Relaxed structures from a DFT study of the reaction Mo((CH3)3CN)2(N(CH3)2)2* → Mo((CH3)3CN)2(CH3NCH2)(N(CH3)2)* + H* on Mo(110) precovered with 3.4 N(CH3)2 per nm²

They can include metastable forms and reference structures, such as a clean host or a free molecule. Learned potentials proposed many of the starting structures, and made any amorphous part.

A slab (C12H36Mo100N6), relaxed in rev-vdW-DF2 with the first 50 atoms held:
154
Lattice="13.6343 0 0 -4.5448 12.8545 0 0 0 25" pbc="T T F"
Mo 0 0 6
Mo 2.727 0 6
Mo 5.454 0 6
Mo 8.181 0 6
Mo 10.907 0 6
Mo -0.909 2.571 6
Mo 1.818 2.571 6
Mo 4.545 2.571 6
Mo 7.272 2.571 6
Mo 9.998 2.571 6
Mo -1.818 5.142 6
Mo 0.909 5.142 6
Mo 3.636 5.142 6
Mo 6.363 5.142 6
Mo 9.089 5.142 6
Mo -2.727 7.713 6
Mo 0 7.713 6
Mo 2.727 7.713 6
Mo 5.454 7.713 6
Mo 8.181 7.713 6
Mo -3.636 10.284 6
Mo -0.909 10.284 6
Mo 1.818 10.284 6
Mo 4.545 10.284 6
Mo 7.272 10.284 6
Mo 0.909 1.286 8.226
Mo 3.636 1.286 8.226
Mo 6.363 1.286 8.226
Mo 9.089 1.286 8.226
Mo 11.816 1.286 8.226
Mo 0 3.856 8.226
Mo 2.727 3.856 8.226
Mo 5.454 3.856 8.226
Mo 8.181 3.856 8.226
Mo 10.907 3.856 8.226
Mo -0.909 6.427 8.226
Mo 1.818 6.427 8.226
Mo 4.545 6.427 8.226
Mo 7.272 6.427 8.226
Mo 9.999 6.427 8.226
Mo -1.818 8.998 8.226
Mo 0.909 8.998 8.226
Mo 3.636 8.998 8.226
Mo 6.363 8.998 8.226
Mo 9.089 8.998 8.226
Mo -2.727 11.569 8.226
Mo 0 11.569 8.226
Mo 2.727 11.569 8.226
Mo 5.454 11.569 8.226
Mo 8.181 11.569 8.226
Mo 5.453 0.004 10.44
Mo 1.825 2.577 10.434
Mo 9.995 2.567 10.442
Mo 6.372 5.133 10.439
Mo 2.705 7.733 10.445
Mo 1.811 10.292 10.437
Mo 7.267 10.29 10.438
Mo -4.529 12.846 10.449
Mo 2.696 0.02 10.465
Mo 8.18 0.003 10.46
Mo 10.907 0.003 10.453
Mo -0.881 2.549 10.458
Mo 4.531 2.576 10.453
Mo 7.267 2.568 10.456
Mo 0.912 5.145 10.482
Mo 9.071 5.145 10.454
Mo -1.822 5.154 10.462
Mo 3.604 5.157 10.472
Mo -2.704 7.692 10.456
Mo 0.02 7.707 10.493
Mo 5.465 7.705 10.454
Mo 8.182 7.707 10.472
Mo -3.617 10.271 10.458
Mo -0.911 10.285 10.47
Mo 4.562 10.29 10.451
Mo 0.021 3.818 12.518
Mo 10.872 3.797 12.531
Mo 4.552 6.419 12.521
Mo 3.646 9.018 12.527
Mo 9.104 8.989 12.521
Mo 8.152 11.54 12.538
Mo 3.624 1.329 12.564
Mo 6.374 1.311 12.596
Mo 9.073 1.265 12.592
Mo 11.798 1.251 12.569
Mo 5.464 3.852 12.579
Mo 8.142 3.869 12.596
Mo 0.065 11.591 12.551
Mo 2.742 11.599 12.57
Mo 5.456 11.555 12.599
Mo 2.754 3.873 12.674
Mo -1.008 6.388 12.671
Mo 7.331 6.435 12.697
Mo 10 6.435 12.688
Mo 0.896 8.976 12.663
Mo 6.326 8.964 12.679
Mo -1.789 9.083 12.686
Mo -2.731 11.563 12.662
Mo 0.931 1.225 12.835
Mo 1.859 6.45 12.856
N 6.781 7.69 14.429
H -0.049 4.696 14.473
N 2.092 4.88 14.483
N 11.224 6.089 14.483
N 1.582 8.02 14.484
N -2.088 10.509 14.464
H 11.367 3.897 14.562
H 3.558 8.978 14.629
H 0.053 10.828 14.582
H 4.775 7 14.705
H 8.772 8.331 14.795
N 0.83 1.129 14.866
H 12.407 0.604 14.973
H 9.5 10.267 14.992
C 0.838 4.465 15.125
H 4.11 5.054 15.113
H -0.206 7.068 15.051
H -2.411 8.1 15.13
H 2.867 1.573 15.242
C 11.092 4.799 15.174
C 2.661 8.678 15.227
C -0.888 10.954 15.184
C 5.685 7.244 15.29
C 7.837 8.123 15.346
H 0.837 3.401 15.388
C 3.111 4.93 15.547
C 11.093 7.095 15.549
C 0.593 7.664 15.505
C -3.167 10.475 15.47
H -0.963 11.999 15.525
C 13.246 0.904 15.629
H 10.073 4.653 15.575
H 2.299 9.607 15.706
C 1.944 1.308 15.785
H 5.977 6.348 15.871
H 7.536 9.031 15.904
H 11.808 4.728 16.02
H 0.629 5.055 16.036
H 10.11 7.025 16.043
H 3.064 8.014 16.016
H 5.385 8.043 15.997
H 0.144 8.56 15.971
H -3.254 11.448 15.98
H 3.117 3.989 16.126
H 8.072 7.324 16.078
H -0.701 10.322 16.077
H 12.94 1.824 16.172
H 2.911 5.759 16.255
H -1.78 6.936 16.337
H 1.066 7.08 16.318
H -2.971 9.713 16.25
H 13.374 0.104 16.387
H 2.131 0.387 16.37
H 1.738 2.1 16.534
